Relaxed structures: Pm-3m TbHg(110) on Fm-3m TiC(100)

3 cells of TbHg(110) on 6 of TiC(100), with [1-11] along [011]; the film is strained by +1.4% and −4.4% in the plane and +1.2% along its normal. The learned potential PET-MAD placed the film on the substrate, for up to three pairs of terminations. DFT then relaxed up to 6 Å on each side of the interface, with the rest of the substrate held and the rest of the film rigid, and the same atoms of each slab alone.

The interface (36 C, 15 Hg, 15 Tb and 36 Ti atoms), relaxed in r2SCAN+rVV10:
102
Lattice="6.1178 0 0 0 9.1767 0 0 0 38.4" pbc="T T F"
C 3.058 0 7.295
C 6.117 0 7.295
C 3.058 3.059 7.295
C 6.117 3.059 7.295
C 3.058 6.118 7.295
C 6.117 6.118 7.295
Ti 1.528 1.53 7.396
Ti 4.587 1.53 7.396
Ti 1.528 4.589 7.396
Ti 4.587 4.589 7.396
Ti 1.528 7.648 7.396
Ti 4.587 7.648 7.396
Ti 3.058 0.002 9.485
Ti 6.117 0.002 9.485
C 1.528 1.529 9.469
C 4.587 1.529 9.469
Ti 3.058 3.061 9.485
Ti 6.117 3.061 9.485
C 1.528 4.588 9.469
C 4.587 4.588 9.469
Ti 3.058 6.12 9.485
Ti 6.117 6.12 9.485
C 1.528 7.647 9.469
C 4.587 7.647 9.469
C 0 -0.001 11.622
C 3.059 -0.001 11.622
Ti 1.528 1.532 11.63
Ti 4.587 1.532 11.63
C 0 3.058 11.622
C 3.059 3.058 11.622
Ti 1.528 4.591 11.63
Ti 4.587 4.591 11.63
C 0 6.117 11.622
C 3.059 6.117 11.622
Ti 1.528 7.65 11.63
Ti 4.587 7.65 11.63
Ti 0.003 0.001 13.776
Ti 3.055 0.001 13.775
C 1.53 1.529 13.798
C 4.588 1.531 13.802
Ti 0.002 3.06 13.779
Ti 3.058 3.06 13.776
C 1.529 4.589 13.796
C 4.588 4.589 13.796
Ti 3.056 6.118 13.779
Ti 6.117 6.118 13.776
C 1.527 7.649 13.798
C 4.588 7.647 13.802
Ti 1.531 1.529 15.92
Ti 4.594 1.533 15.909
Ti 1.529 4.589 15.917
Ti 4.588 4.589 15.912
Ti 1.526 7.649 15.92
Ti 4.582 7.646 15.909
C 6.115 0.007 15.972
C 0.001 3.055 15.976
C 3.065 3.061 15.959
C 3.056 6.123 15.975
C 6.111 6.117 15.959
C 3.06 9.171 15.971
Ti 6.113 0.018 18.018
Ti 0.019 3.053 18.038
Ti 3.071 3.07 17.997
Ti 3.039 6.125 18.038
Ti 6.105 6.109 17.998
Ti 3.062 9.16 18.016
C 1.529 4.589 18.098
C 1.557 1.535 18.203
C 4.573 1.535 18.191
C 4.588 4.589 18.206
C 1.501 7.643 18.203
C 4.601 7.643 18.188
Hg 1.531 4.588 20.427
Hg 5.288 1.44 20.565
Tb 2.202 1.553 20.584
Tb 4.59 4.589 20.59
Tb 0.872 7.625 20.586
Hg 3.903 7.739 20.56
Tb 4.591 0 23.143
Tb 0.48 3.094 23.102
Tb 2.591 6.084 23.103
Hg 1.533 0.002 23.305
Hg 3.563 3.006 23.276
Hg 5.627 6.171 23.274
Tb 2.554 1.53 25.799
Hg 5.613 1.53 25.799
Hg 1.534 4.589 25.799
Tb 4.593 4.589 25.799
Tb 0.515 7.648 25.799
Hg 3.574 7.648 25.799
Tb 0.515 3.058 28.42
Tb 2.554 6.117 28.42
Tb 4.594 9.176 28.42
Hg 1.542 0.003 28.479
Hg 3.582 3.062 28.479
Hg 5.621 6.12 28.479
Tb 2.555 1.533 31.095
Hg 5.614 1.533 31.082
Hg 1.535 4.592 31.082
Tb 4.595 4.592 31.095
Tb 0.516 7.651 31.095
Hg 3.574 7.651 31.082

The strained slab of Pm-3m TbHg(110) alone (15 Hg and 15 Tb atoms), relaxed in r2SCAN+rVV10:
30
Lattice="6.1178 0 0 0 9.1767 0 0 0 24" pbc="T T F"
Tb 2.56 1.532 6.745
Tb 4.599 4.591 6.745
Tb 0.521 7.65 6.744
Hg 5.619 1.532 6.882
Hg 1.54 4.591 6.882
Hg 3.58 7.65 6.882
Hg 1.541 0.002 9.298
Hg 3.579 3.061 9.299
Hg 5.62 6.12 9.298
Tb 4.599 0.002 9.425
Tb 0.52 3.061 9.425
Tb 2.561 6.12 9.425
Tb 2.559 1.532 12.003
Hg 5.618 1.532 12.003
Hg 1.539 4.59 12.003
Tb 4.598 4.59 12.003
Tb 0.52 7.649 12.003
Hg 3.578 7.649 12.003
Tb 4.598 0.001 14.623
Tb 0.52 3.059 14.623
Tb 2.559 6.118 14.623
Hg 1.547 0.004 14.683
Hg 3.587 3.063 14.683
Hg 5.626 6.122 14.683
Tb 2.56 1.534 17.299
Hg 5.619 1.535 17.286
Hg 1.54 4.594 17.286
Tb 4.599 4.593 17.299
Tb 0.521 7.652 17.299
Hg 3.579 7.653 17.286
